Relaxed structures: Pnma BaBr2(001) on I-42d CuGaS2(101)

3 cells of BaBr2(001) on 4 of CuGaS2(101), with [110] along [1-3-1]; the film is strained by +4.2% and −2.1% in the plane and −0.3% along its normal. The learned potential PET-MAD placed the film on the substrate, for up to three pairs of terminations. DFT then relaxed up to 6 Å on each side of the interface, with the rest of the substrate held and the rest of the film rigid, and the same atoms of each slab alone.

The interface (24 Ba, 48 Br, 40 Cu, 40 Ga and 80 S atoms), relaxed in r2SCAN+rVV10:
232
Lattice="7.9583 5.8653 0 -5.3055 11.7306 0 0 0 57.6" pbc="T T F"
S 1.006 7.428 7.222
S 6.312 7.428 7.222
S -1.647 13.293 7.222
S 3.659 13.293 7.222
Cu -0.073 0.267 7.776
Cu -2.726 6.132 7.776
Cu 2.58 6.132 7.776
Cu -0.073 11.998 7.776
Cu -0.305 2.854 8.428
Cu -2.958 8.719 8.428
Cu 2.348 8.719 8.428
Cu -0.305 14.585 8.428
S -1.231 4.95 8.728
S 4.074 4.95 8.728
S -3.884 10.815 8.728
S 1.422 10.816 8.728
Ga 0.085 6.821 9.179
Ga 5.391 6.821 9.179
Ga -2.568 12.686 9.179
Ga 2.738 12.686 9.179
S 1.361 2.685 9.885
S -1.292 8.55 9.885
S 4.013 8.55 9.885
S 1.361 14.416 9.885
Ga 2.645 4.486 10.474
Ga -0.008 10.351 10.474
Ga 5.298 10.351 10.474
Ga 2.645 16.216 10.474
S 1.318 6.245 11.059
S 6.624 6.245 11.059
S -1.335 12.111 11.059
S 3.971 12.111 11.059
Cu 0.001 2.138 11.636
Cu -2.652 8.004 11.636
Cu 2.653 8.004 11.636
Cu 0.001 13.869 11.636
S -1.324 3.899 12.235
S 3.982 3.899 12.235
S -3.977 9.764 12.235
S 1.329 9.764 12.235
Cu 0 5.665 12.827
Cu 5.306 5.665 12.827
Cu -2.653 11.53 12.827
Cu 2.653 11.53 12.827
S 1.326 1.565 13.416
S -1.326 7.43 13.416
S 3.979 7.43 13.416
S 1.326 13.295 13.416
Ga 2.653 3.332 14.01
Ga 0 9.197 14.01
Ga 5.306 9.197 14.01
Ga 2.653 15.063 14.01
S 1.324 5.098 14.601
S 6.629 5.098 14.601
S -1.329 10.964 14.601
S 3.977 10.964 14.601
Ga 0 0.999 15.193
Ga -2.653 6.865 15.193
Ga 2.653 6.865 15.193
Ga 0 12.73 15.193
S 1.326 8.632 15.786
S 6.632 8.632 15.786
S -1.326 14.497 15.786
S 3.979 14.497 15.786
Cu 0 4.532 16.376
Cu 5.306 4.532 16.376
Cu -2.653 10.397 16.376
Cu 2.653 10.397 16.376
S -1.324 6.298 16.967
S 3.982 6.298 16.967
S -3.977 12.163 16.967
S 1.329 12.163 16.967
Cu 2.653 2.199 17.559
Cu 0 8.064 17.559
Cu 5.306 8.065 17.559
Cu 2.653 13.93 17.559
S 1.326 3.964 18.148
S -1.326 9.83 18.148
S 3.979 9.83 18.148
S 1.326 15.695 18.148
Ga 2.653 5.732 18.742
Ga 0 11.597 18.742
Ga 5.306 11.597 18.742
Ga 2.653 17.462 18.742
S 1.324 7.498 19.333
S 6.629 7.498 19.333
S -1.329 13.363 19.333
S 3.977 13.363 19.333
Ga 0 3.399 19.924
Ga -2.653 9.264 19.924
Ga 2.653 9.264 19.924
Ga 0 15.13 19.924
S -1.326 5.166 20.518
S 3.979 5.166 20.518
S -3.979 11.032 20.518
S 1.326 11.032 20.518
Cu 0 6.931 21.108
Cu 5.306 6.932 21.108
Cu -2.653 12.797 21.108
Cu 2.653 12.797 21.108
S 1.329 2.832 21.699
S -1.324 8.698 21.699
S 3.982 8.698 21.699
S 1.329 14.563 21.699
Cu 2.653 4.599 22.291
Cu 0 10.464 22.291
Cu 5.306 10.464 22.291
Cu 2.653 16.329 22.291
S 1.326 6.364 22.88
S 6.632 6.364 22.88
S -1.326 12.229 22.88
S 3.979 12.229 22.88
Ga 0 2.266 23.473
Ga -2.653 8.131 23.473
Ga 2.653 8.131 23.473
Ga 0 13.997 23.473
S -1.329 4.032 24.065
S 3.977 4.032 24.065
S -3.982 9.897 24.065
S 1.324 9.897 24.065
Ga -0.004 5.798 24.65
Ga 5.313 5.803 24.657
Ga 2.675 11.65 24.659
Ga -2.636 11.651 24.655
S 1.328 1.678 25.25
S 3.978 7.564 25.24
S 1.348 13.419 25.246
S -1.316 7.565 25.257
Cu 5.304 9.328 25.841
Cu 2.635 3.457 25.881
Cu 0.016 9.331 25.861
Cu 2.659 15.204 25.872
S 1.274 5.211 26.44
S 6.647 5.262 26.427
S -1.32 11.103 26.435
S 4.004 11.113 26.435
Cu 2.63 6.96 26.968
Cu 0.072 1.138 27.111
Cu -2.514 6.919 27.107
Cu 0.131 12.766 27.086
S -1.169 14.61 27.492
S -3.877 8.722 27.552
S 1.378 8.765 27.605
S 6.649 8.754 27.593
Ga 5.299 4.774 28.241
Ga -2.639 10.554 28.227
Ga 2.678 10.558 28.22
Ga -0.073 4.735 28.273
Ga 2.266 2.497 28.59
S 3.83 6.382 28.791
Ga 2.302 14.238 28.845
S -1.313 6.464 28.993
S 1.328 12.245 28.967
S -3.988 12.252 28.951
Ga 5.099 8.189 29.153
Ga -0.015 8.282 29.341
S 1.358 4.016 29.885
S -1.292 10.014 29.909
S 4.112 10.052 29.876
S 1.334 15.867 29.907
Br 6.003 7.292 31.309
Br 1.143 8.18 31.587
Ba 0.956 1.847 32.391
Br -3.661 10.439 32.474
Ba -0.473 11.047 32.745
Ba 4.15 9.409 32.925
Br -2.43 6.508 33.044
Br 0.923 14.143 32.989
Br 2.226 4.776 33.158
Br -1.076 3.2 34.506
Br 2.164 11.137 34.569
Br -2.165 13.045 34.612
Ba 3.571 14.2 34.889
Ba 4.6 4.152 35.144
Ba 0.062 6.178 35.078
Br -1.079 9.376 35.525
Br 3.342 7.56 35.556
Br 2.301 17.295 35.579
Br 1.512 3.521 37.146
Br 5.049 11.341 37.146
Br 0.628 13.296 37.146
Ba 6.27 8.179 37.613
Ba 1.849 10.134 37.613
Ba -2.572 12.089 37.613
Br 4.892 5.133 38.115
Br 0.471 7.088 38.115
Br -3.95 9.043 38.115
Br 0.132 0.477 39.5
Br 3.669 8.297 39.5
Br -0.752 10.252 39.5
Ba 2.29 5.248 39.999
Ba -2.131 7.203 39.999
Ba 1.406 15.024 39.999
Br -0.907 4.042 40.469
Br 2.63 11.862 40.469
Br -1.792 13.817 40.469
Br 5.279 5.995 42.09
Br 0.858 7.95 42.09
Br -3.563 9.905 42.09
Ba 0.52 1.339 42.559
Ba 4.057 9.159 42.559
Ba -0.365 11.114 42.559
Br 1.899 4.386 43.06
Br -2.523 6.341 43.06
Br 1.014 14.162 43.06
Br -1.298 3.177 44.444
Br 2.239 10.998 44.444
Br -2.183 12.953 44.444
Ba 4.5 4.269 44.945
Ba 0.078 6.224 44.945
Ba 3.615 14.045 44.945
Br 3.279 7.431 45.413
Br -1.142 9.386 45.413
Br 2.395 17.206 45.413
Br 1.525 3.545 47.002
Br 5.062 11.366 47.002
Br 0.641 13.321 47.002
Ba 6.298 8.212 47.65
Ba 1.876 10.167 47.65
Ba -2.545 12.122 47.65
Br 4.949 5.24 47.94
Br 0.528 7.195 47.94
Br -3.893 9.15 47.94
Br 0.131 0.457 49.629
Ba 2.3 5.233 49.645
Ba -2.121 7.188 49.645
Br 3.668 8.277 49.629
Br -0.753 10.232 49.629
Ba 1.416 15.008 49.645
Br -0.715 4.412 50.351
Br 2.822 12.233 50.351
Br -1.599 14.188 50.351

The strained slab of Pnma BaBr2(001) alone (24 Ba and 48 Br atoms), relaxed in r2SCAN+rVV10:
72
Lattice="7.9583 5.8653 0 -5.3055 11.7306 0 0 0 32" pbc="T T F"
Br 5.465 6.368 6.919
Br 1.04 8.324 6.915
Br -3.378 10.277 6.93
Ba 0.514 1.32 7.647
Ba 4.05 9.136 7.641
Ba -0.366 11.091 7.648
Br 1.886 4.365 7.663
Br -2.536 6.319 7.657
Br 1.003 14.138 7.665
Br -2.137 13.063 9.35
Br -1.258 3.289 9.351
Br 2.286 11.107 9.351
Ba 4.515 4.306 9.645
Ba 0.097 6.259 9.646
Ba 3.638 14.08 9.641
Br 3.28 7.454 10.28
Br -1.133 9.409 10.285
Br 2.4 17.232 10.288
Br 1.508 3.525 11.88
Br 5.045 11.346 11.88
Br 0.624 13.301 11.88
Ba 6.266 8.183 12.347
Ba 1.845 10.138 12.347
Ba -2.576 12.093 12.347
Br 4.888 5.137 12.848
Br 0.467 7.092 12.848
Br -3.954 9.047 12.848
Br 0.128 0.481 14.233
Br 3.665 8.301 14.233
Br -0.756 10.257 14.233
Ba 2.286 5.253 14.733
Ba -2.135 7.208 14.733
Ba 1.402 15.028 14.733
Br -0.911 4.046 15.203
Br 2.626 11.866 15.203
Br -1.795 13.821 15.203
Br 5.275 5.999 16.824
Br 0.854 7.954 16.824
Br -3.567 9.909 16.824
Ba 0.516 1.343 17.293
Ba 4.053 9.164 17.293
Ba -0.368 11.119 17.293
Br 1.895 4.39 17.794
Br -2.526 6.345 17.794
Br 1.01 14.166 17.794
Br -1.302 3.182 19.177
Br 2.235 11.002 19.177
Br -2.187 12.957 19.177
Ba 4.496 4.274 19.678
Ba 0.075 6.229 19.678
Ba 3.612 14.049 19.678
Br 3.275 7.435 20.147
Br -1.146 9.39 20.147
Br 2.391 17.211 20.147
Br 1.521 3.55 21.736
Br 5.058 11.37 21.736
Br 0.637 13.325 21.736
Ba 6.294 8.216 22.384
Ba 1.872 10.171 22.384
Ba -2.549 12.126 22.384
Br 4.945 5.244 22.674
Br 0.524 7.199 22.674
Br -3.897 9.154 22.674
Br 0.127 0.461 24.363
Ba 2.296 5.237 24.379
Ba -2.125 7.192 24.379
Br 3.665 8.281 24.363
Br -0.757 10.236 24.363
Ba 1.412 15.013 24.379
Br -0.719 4.417 25.085
Br 2.818 12.237 25.085
Br -1.603 14.192 25.085

The interface (24 Ba, 48 Br, 40 Cu, 40 Ga and 80 S atoms), relaxed in r2SCAN+rVV10:
232
Lattice="7.9583 5.8653 0 -5.3055 11.7306 0 0 0 56" pbc="T T F"
S -1.326 5.031 6.511
S 3.98 5.031 6.511
S -3.979 10.896 6.511
S 1.327 10.896 6.511
S 1.266 2.735 7.498
S -1.387 8.601 7.498
S 3.919 8.601 7.498
S 1.266 14.466 7.498
Ga -0.381 6.636 7.637
Ga 4.925 6.636 7.637
Ga -3.033 12.501 7.637
Ga 2.272 12.501 7.637
Ga 2.645 4.394 8.191
Ga -0.008 10.259 8.191
Ga 5.298 10.259 8.191
Ga 2.645 16.124 8.191
S 1.401 6.236 8.92
S 6.707 6.236 8.92
S -1.252 12.102 8.92
S 4.054 12.102 8.92
Cu 0.099 2.175 9.38
Cu -2.554 8.04 9.38
Cu 2.752 8.04 9.38
Cu 0.099 13.906 9.38
S -1.339 3.873 10.021
S 3.967 3.873 10.021
S -3.992 9.738 10.021
S 1.314 9.738 10.021
Cu -0.033 5.646 10.602
Cu 5.272 5.646 10.602
Cu -2.686 11.511 10.602
Cu 2.62 11.511 10.602
S 1.327 1.569 11.214
S -1.326 7.435 11.214
S 3.98 7.435 11.214
S 1.327 13.3 11.214
Ga 2.653 3.332 11.803
Ga 0 9.197 11.803
Ga 5.306 9.197 11.803
Ga 2.653 15.063 11.803
S 1.324 5.098 12.395
S 6.629 5.098 12.395
S -1.329 10.964 12.395
S 3.977 10.964 12.395
Ga 0 0.999 12.986
Ga -2.653 6.865 12.986
Ga 2.653 6.865 12.986
Ga 0 12.73 12.986
S 1.326 8.632 13.58
S 6.632 8.632 13.58
S -1.326 14.497 13.58
S 3.979 14.497 13.58
Cu 0 4.532 14.169
Cu 5.306 4.532 14.169
Cu -2.653 10.397 14.169
Cu 2.653 10.397 14.169
S -1.324 6.298 14.761
S 3.982 6.298 14.761
S -3.977 12.163 14.761
S 1.329 12.163 14.761
Cu 2.653 2.199 15.352
Cu 0 8.064 15.352
Cu 5.306 8.065 15.352
Cu 2.653 13.93 15.352
S 1.326 3.964 15.941
S -1.326 9.83 15.941
S 3.979 9.83 15.941
S 1.326 15.695 15.941
Ga 2.653 5.732 16.535
Ga 0 11.597 16.535
Ga 5.306 11.597 16.535
Ga 2.653 17.462 16.535
S 1.324 7.498 17.127
S 6.629 7.498 17.127
S -1.329 13.363 17.127
S 3.977 13.363 17.127
Ga 0 3.399 17.718
Ga -2.653 9.264 17.718
Ga 2.653 9.264 17.718
Ga 0 15.13 17.718
S -1.326 5.166 18.312
S 3.979 5.166 18.312
S -3.979 11.032 18.312
S 1.326 11.032 18.312
Cu 0 6.931 18.901
Cu 5.306 6.932 18.901
Cu -2.653 12.797 18.901
Cu 2.653 12.797 18.901
S 1.329 2.832 19.492
S -1.324 8.698 19.492
S 3.982 8.698 19.492
S 1.329 14.563 19.492
Cu 2.653 4.599 20.084
Cu 0 10.464 20.084
Cu 5.306 10.464 20.084
Cu 2.653 16.329 20.084
S 1.326 6.364 20.673
S 6.632 6.364 20.673
S -1.326 12.229 20.673
S 3.979 12.229 20.673
Ga 0 2.266 21.267
Ga -2.653 8.131 21.267
Ga 2.653 8.131 21.267
Ga 0 13.997 21.267
S -1.329 4.032 21.858
S 3.977 4.032 21.858
S -3.982 9.897 21.858
S 1.324 9.897 21.858
Ga 0 5.798 22.45
Ga 5.306 5.798 22.45
Ga -2.653 11.664 22.45
Ga 2.653 11.664 22.45
S 1.326 1.701 23.044
S -1.326 7.566 23.044
S 3.979 7.566 23.044
S 1.326 13.431 23.044
Cu 2.653 3.466 23.633
Cu 0 9.331 23.633
Cu 5.306 9.331 23.633
Cu 2.653 15.196 23.633
S 1.333 5.224 24.219
S 6.667 5.265 24.201
S -1.321 11.092 24.22
S 3.965 11.08 24.24
Cu -2.64 6.96 24.815
Cu 2.636 7.004 24.804
Cu 0 12.851 24.798
Cu 0.031 1.16 24.867
S -3.936 8.76 25.359
S 1.299 8.75 25.414
S 6.606 8.769 25.416
S -1.289 14.639 25.375
Ga 5.319 4.679 25.942
Ga 0.013 4.638 25.988
Ga -2.625 10.509 26.011
Ga 2.63 10.492 26.017
S -1.292 6.419 26.569
S 3.983 6.433 26.551
S 1.333 12.302 26.556
S -3.852 12.355 26.592
Ga 2.694 14.069 27.123
Ga 5.321 8.174 27.248
Ga 2.854 2.344 27.259
Ga 0.06 8.173 27.265
S 1.45 15.924 27.64
S 1.446 4.126 27.765
S -1.292 9.986 27.813
Cu 7.711 6.238 27.95
S 3.91 9.921 27.851
Cu 4.985 11.895 27.911
Cu 2.422 6.17 28.073
Cu -0.254 11.977 28.061
Cu -0.047 2.92 28.679
S 3.728 13.384 28.979
S 1.03 7.492 29.136
S 6.314 7.492 29.131
Cu -2.499 8.812 29.196
S -1.361 13.557 29.163
Cu 0.294 14.956 29.237
Cu 2.491 9.129 29.349
Br 1.477 15.772 31.258
Br 2.964 5.946 31.491
Br -1.642 8.296 31.474
Br 2.129 10.027 31.644
Ba -0.193 5.389 31.673
Ba 3.236 13.129 31.991
Ba 3.878 2.971 32.16
Br -2.875 11.747 32.208
Br 6.183 8.029 32.331
Br 1.226 3.368 33.743
Br 5.122 11.182 33.658
Br 0.592 12.845 33.712
Ba 3.612 8.164 34.063
Ba -0.05 0.333 34.178
Ba -0.917 10.067 34.151
Br 0.469 7.042 34.526
Br 4.811 4.782 34.794
Br 3.877 14.73 34.761
Br 6.603 8.849 36.269
Br 2.182 10.804 36.269
Br -2.239 12.759 36.269
Ba 1.845 4.191 36.736
Ba -2.576 6.146 36.736
Ba 0.961 13.967 36.736
Br 3.223 7.237 37.238
Br -1.198 9.192 37.238
Br 2.339 17.013 37.238
Br 4.446 4.073 38.623
Br 0.025 6.028 38.623
Br 3.562 13.848 38.623
Ba 5.826 7.122 39.123
Ba 1.404 9.077 39.123
Ba -3.017 11.032 39.123
Br 1.064 2.463 39.592
Br 4.601 10.283 39.592
Br 0.18 12.239 39.592
Br 2.836 6.375 41.213
Br -1.585 8.33 41.213
Br 1.952 16.151 41.213
Ba 4.059 3.211 41.682
Ba -0.363 5.166 41.682
Ba 3.174 12.986 41.682
Br 6.217 7.984 42.183
Br 1.795 9.939 42.183
Br -2.626 11.894 42.183
Br 1.456 3.327 43.567
Br 4.993 11.148 43.567
Br 0.571 13.103 43.567
Ba 0.079 0.28 44.068
Ba 3.616 8.101 44.068
Ba -0.806 10.056 44.068
Br 4.836 4.939 44.536
Br 0.415 6.894 44.536
Br 3.952 14.714 44.536
Br 6.59 8.825 46.125
Br 2.169 10.78 46.125
Br -2.252 12.735 46.125
Ba 1.818 4.158 46.773
Ba -2.603 6.113 46.773
Ba 0.934 13.934 46.773
Br 3.166 7.13 47.063
Br -1.255 9.085 47.063
Br 2.282 16.906 47.063
Br 4.447 4.093 48.752
Br 0.026 6.048 48.752
Ba 5.815 7.137 48.768
Ba 1.394 9.092 48.768
Ba -3.027 11.047 48.768
Br 3.563 13.868 48.752
Br 0.872 2.092 49.474
Br 4.409 9.912 49.474
Br -0.012 11.868 49.474
